Relaxed surfaces of Pt2Al3 (P-3m1)

Miller indices refer to the conventional cell with roughly a = 4.2 Å, c = 5.2 Å. A slab's termination, or an adsorbate's site, needn't be the most stable one. Unless it was free, the lattice is the bulk crystal's, which may come from another functional.

A (01-11) slab (9 Al and 6 Pt atoms), relaxed in RPBE:
15
Lattice="4.265 0 0 -2.1325 6.4289 0 0 0 22.1632" pbc="T T F"
Al 2.133 3.729 7.465
Pt 0 5.087 7.7
Al 0 0.122 7.915
Pt 2.133 1.478 8.572
Al 0 2.917 9.025
Al 0 5.657 10.17
Pt 0 0.684 10.596
Al 2.133 2.122 11.082
Pt 0 3.56 11.568
Al 2.133 5.016 11.993
Al 0 1.328 13.138
Pt 2.133 2.766 13.591
Al 0 4.122 14.248
Pt 2.133 5.587 14.463
Al 2.133 0.515 14.699

A (01-11) slab with O added as an adsorbate (18 Al, 1 O and 12 Pt atoms), relaxed in RPBE with the first 18 atoms held:
31
Lattice="2.1325 6.4289 0 -8.5301 0 0 0 0 22.1632" pbc="T T F"
Al -6.398 3.729 6.215
Al -2.133 3.729 6.215
Pt -4.265 5.087 6.45
Pt 0 5.087 6.45
Al -4.265 0.122 6.665
Al 0 0.122 6.665
Pt -6.398 1.478 7.322
Pt -2.133 1.478 7.322
Al -4.265 2.917 7.775
Al 0 2.917 7.775
Al -4.265 5.657 8.92
Al 0 5.657 8.92
Pt -4.265 0.684 9.346
Pt 0 0.684 9.346
Al -6.398 2.122 9.832
Al -2.133 2.122 9.832
Pt -4.265 3.56 10.318
Pt 0 3.56 10.318
Al -6.405 5.004 10.729
Al -2.12 5.012 10.731
Al -4.244 1.305 11.861
Al -0.013 1.324 11.864
Pt -2.17 2.808 12.349
Pt -6.351 2.741 12.407
Al 0.009 4.07 12.985
Pt -6.537 5.601 13.144
Pt -1.985 5.596 13.152
Al -4.259 3.982 13.295
Al -6.389 0.488 13.499
Al -2.133 0.583 13.459
O -4.266 5.386 14.454

A (01-11) slab with CO added as an adsorbate (18 Al, 1 C, 1 O and 12 Pt atoms), relaxed in RPBE with the first 18 atoms held:
32
Lattice="2.1325 6.4289 0 -8.5301 0 0 0 0 22.1632" pbc="T T F"
Al -6.398 3.729 6.215
Al -2.133 3.729 6.215
Pt -4.265 5.087 6.45
Pt 0 5.087 6.45
Al -4.265 0.122 6.665
Al 0 0.122 6.665
Pt -6.398 1.478 7.322
Pt -2.133 1.478 7.322
Al -4.265 2.917 7.775
Al 0 2.917 7.775
Al -4.265 5.657 8.92
Al 0 5.657 8.92
Pt -4.265 0.684 9.346
Pt 0 0.684 9.346
Al -6.398 2.122 9.832
Al -2.133 2.122 9.832
Pt -4.265 3.56 10.318
Pt 0 3.56 10.318
Al -2.129 4.995 10.709
Al -6.395 5.055 10.866
Al -4.258 1.32 11.863
Al -0.005 1.295 11.905
Pt -6.402 2.76 12.318
Pt -2.126 2.748 12.359
Al -4.268 4.118 12.943
Al 0.004 4.119 12.947
Pt -2.135 5.564 13.176
Al -6.354 0.537 13.428
Al -2.171 0.522 13.432
Pt -6.393 5.605 13.534
C -6.381 5.377 15.467
O -6.376 5.265 16.62

A (01-11) slab with CO added as an adsorbate (18 Al, 1 C, 1 O and 12 Pt atoms), relaxed in RPBE with the first 18 atoms held:
32
Lattice="2.1325 6.4289 0 -8.5301 0 0 0 0 22.1632" pbc="T T F"
Al -6.398 3.729 6.215
Al -2.133 3.729 6.215
Pt -4.265 5.087 6.45
Pt 0 5.087 6.45
Al -4.265 0.122 6.665
Al 0 0.122 6.665
Pt -6.398 1.478 7.322
Pt -2.133 1.478 7.322
Al -4.265 2.917 7.775
Al 0 2.917 7.775
Al -4.265 5.657 8.92
Al 0 5.657 8.92
Pt -4.265 0.684 9.346
Pt 0 0.684 9.346
Al -6.398 2.122 9.832
Al -2.133 2.122 9.832
Pt -4.265 3.56 10.318
Pt 0 3.56 10.318
Al -6.391 5.013 10.737
Al -2.135 5.017 10.74
Al -4.244 1.336 11.905
Al -0.021 1.334 11.901
Pt -6.397 2.771 12.345
Pt -2.13 2.795 12.328
Al -4.267 4.121 12.994
Al 0.004 4.145 12.978
Pt -6.392 5.588 13.209
Pt -2.137 5.591 13.213
Al -6.396 0.525 13.439
Al -2.131 0.558 13.544
C -2.114 1.125 15.52
O -2.094 1.406 16.635
